Relaxed structures: I4/mmm Sr2TiO4(001) on Fd-3m C(100)

2 cells of Sr2TiO4(001) on 5 of C(100), with [110] along [01-3]; the film is strained by +2.5% and +2.5% in the plane and −1.4% along its normal. The learned potential PET-MAD placed the film on the substrate, for up to three pairs of terminations. DFT then relaxed up to 6 Å on each side of the interface, with the rest of the substrate held and the rest of the film rigid, and the same atoms of each slab alone.

The interface (80 C, 10 H, 24 O, 12 Sr and 6 Ti atoms), relaxed in r2SCAN+rVV10:
132
Lattice="2.5165 5.0329 0 -5.0329 2.5165 0 0 0 46.08" pbc="T T F"
H -0.246 1.26 6.621
H -2.762 3.776 6.621
H -0.246 3.776 6.621
H -2.762 6.292 6.621
H -0.246 6.293 6.621
H -1.362 1.256 7.386
H -3.878 3.772 7.386
H -1.362 3.772 7.386
H 1.154 3.772 7.386
H -1.362 6.288 7.386
C -2.368 1.259 7.638
C 0.148 1.259 7.638
C -2.368 3.776 7.638
C 0.148 3.776 7.638
C -2.368 6.292 7.638
C -2.522 2.517 8.473
C -0.005 2.517 8.473
C -2.522 5.034 8.473
C -0.005 5.033 8.473
C 2.511 5.034 8.473
C -3.776 2.517 9.372
C -1.26 2.517 9.372
C 1.256 2.517 9.372
C -1.26 5.033 9.372
C 1.256 5.033 9.372
C -1.258 1.258 10.255
C -3.774 3.774 10.255
C -1.258 3.775 10.255
C 1.259 3.775 10.255
C -1.258 6.291 10.255
C -2.517 1.258 11.144
C 0 1.258 11.144
C -2.517 3.774 11.144
C 0 3.774 11.144
C -2.517 6.291 11.144
C 0 0 12.029
C -2.517 2.517 12.029
C 0 2.517 12.029
C -2.517 5.033 12.029
C 0 5.033 12.029
C -3.775 2.517 12.919
C -1.258 2.517 12.919
C 1.258 2.517 12.919
C -1.258 5.033 12.919
C 1.258 5.033 12.919
C -1.258 1.258 13.809
C -3.775 3.775 13.809
C -1.258 3.775 13.809
C 1.258 3.775 13.809
C -1.258 6.291 13.809
C -2.516 1.258 14.698
C 0 1.258 14.698
C -2.517 3.775 14.698
C 0 3.775 14.698
C -2.517 6.291 14.698
C 0 0 15.588
C -2.517 2.517 15.588
C 0 2.517 15.588
C -2.517 5.033 15.588
C 0 5.033 15.588
C -3.775 2.517 16.478
C -1.258 2.517 16.478
C 1.258 2.517 16.478
C -1.258 5.033 16.478
C 1.258 5.033 16.478
C -1.268 1.266 17.373
C -3.772 3.77 17.358
C -1.263 3.776 17.369
C 1.254 3.78 17.354
C -1.259 6.281 17.377
C 0.001 1.277 18.221
C -2.523 6.262 18.233
C -2.521 3.743 18.27
C 0 3.82 18.251
C -0.005 6.285 18.311
C 2.509 5.018 19.046
C 0.013 2.604 19.093
C -2.533 4.958 19.135
C -2.538 2.496 19.223
C 0.012 5.052 19.23
C 1.255 2.536 20.026
C -3.872 2.48 20.087
C -1.188 2.535 20.067
C -1.319 5.034 20.114
C 1.35 5.022 20.062
C -4.327 3.781 20.69
C -0.703 1.278 20.769
C -1.274 3.763 20.906
C 1.649 3.77 20.865
C -1.745 6.264 20.919
O -1.537 3.703 22.151
Sr -2.405 1.349 23.022
Sr -3.489 5.124 23.174
O -4.454 2.789 23.316
O 0.86 4.543 24.885
Ti -4.803 2.653 25.018
O -1.605 5.717 25.007
O -0.342 2.095 25.085
O -2.76 3.288 25.222
Ti -0.994 3.894 25.328
Sr -2.245 1.368 26.866
Sr -3.493 5.186 26.881
O -4.789 2.608 27.054
O -0.832 3.986 27.124
O -2.224 1.388 29.344
O -3.482 5.163 29.344
Sr -4.739 2.646 29.521
Sr -0.965 3.905 29.521
Ti -2.223 1.388 31.308
O -0.337 2.017 31.308
O -2.854 3.275 31.308
O 0.921 4.533 31.308
Ti -3.482 5.163 31.308
O -1.595 5.791 31.308
Sr -4.739 2.647 33.095
Sr -0.965 3.905 33.095
O -2.224 1.389 33.272
O -3.482 5.164 33.272
O -4.787 2.614 35.545
O -1.012 3.872 35.545
Sr -2.191 1.415 35.716
Sr -3.449 5.19 35.716
O -0.328 2.011 37.516
Ti -4.691 2.692 37.528
O -2.88 3.268 37.516
Ti -0.917 3.95 37.528
O 0.895 4.527 37.516
O -1.587 5.785 37.516
Sr -2.15 1.447 39.25
Sr -3.408 5.222 39.25
O -4.814 2.593 39.435
O -1.04 3.852 39.435

The strained slab of I4/mmm Sr2TiO4(001) alone (24 O, 12 Sr and 6 Ti atoms), relaxed in r2SCAN+rVV10:
42
Lattice="2.5165 5.0329 0 -5.0329 2.5165 0 0 0 30.24" pbc="T T F"
O -4.641 2.439 6.997
O -1.018 3.763 6.998
Sr -2.166 1.367 7.188
Sr -3.347 5.096 7.188
O -0.265 1.893 8.88
Ti -4.652 2.59 8.906
Ti -0.873 3.847 8.907
O 0.961 4.423 8.875
O -2.813 3.158 8.958
O -1.528 5.664 8.953
Sr -2.13 1.304 10.723
Sr -3.419 5.096 10.723
O -4.751 2.51 10.886
O -0.886 3.73 10.886
O -2.163 1.277 13.156
O -3.422 5.051 13.156
Sr -4.678 2.535 13.333
Sr -0.904 3.793 13.333
Ti -2.163 1.277 15.12
O -0.276 1.905 15.12
O -2.793 3.164 15.12
O 0.982 4.422 15.12
Ti -3.421 5.052 15.12
O -1.534 5.68 15.12
Sr -4.678 2.535 16.907
Sr -0.904 3.793 16.907
O -2.163 1.278 17.084
O -3.421 5.053 17.084
O -4.726 2.502 19.358
O -0.951 3.761 19.358
Sr -2.13 1.304 19.528
Sr -3.388 5.079 19.528
O -0.268 1.899 21.329
Ti -4.631 2.58 21.34
O -2.819 3.157 21.328
Ti -0.856 3.839 21.34
O 0.955 4.415 21.328
O -1.526 5.674 21.329
Sr -2.089 1.335 23.062
Sr -3.347 5.11 23.062
O -4.753 2.482 23.248
O -0.979 3.74 23.248
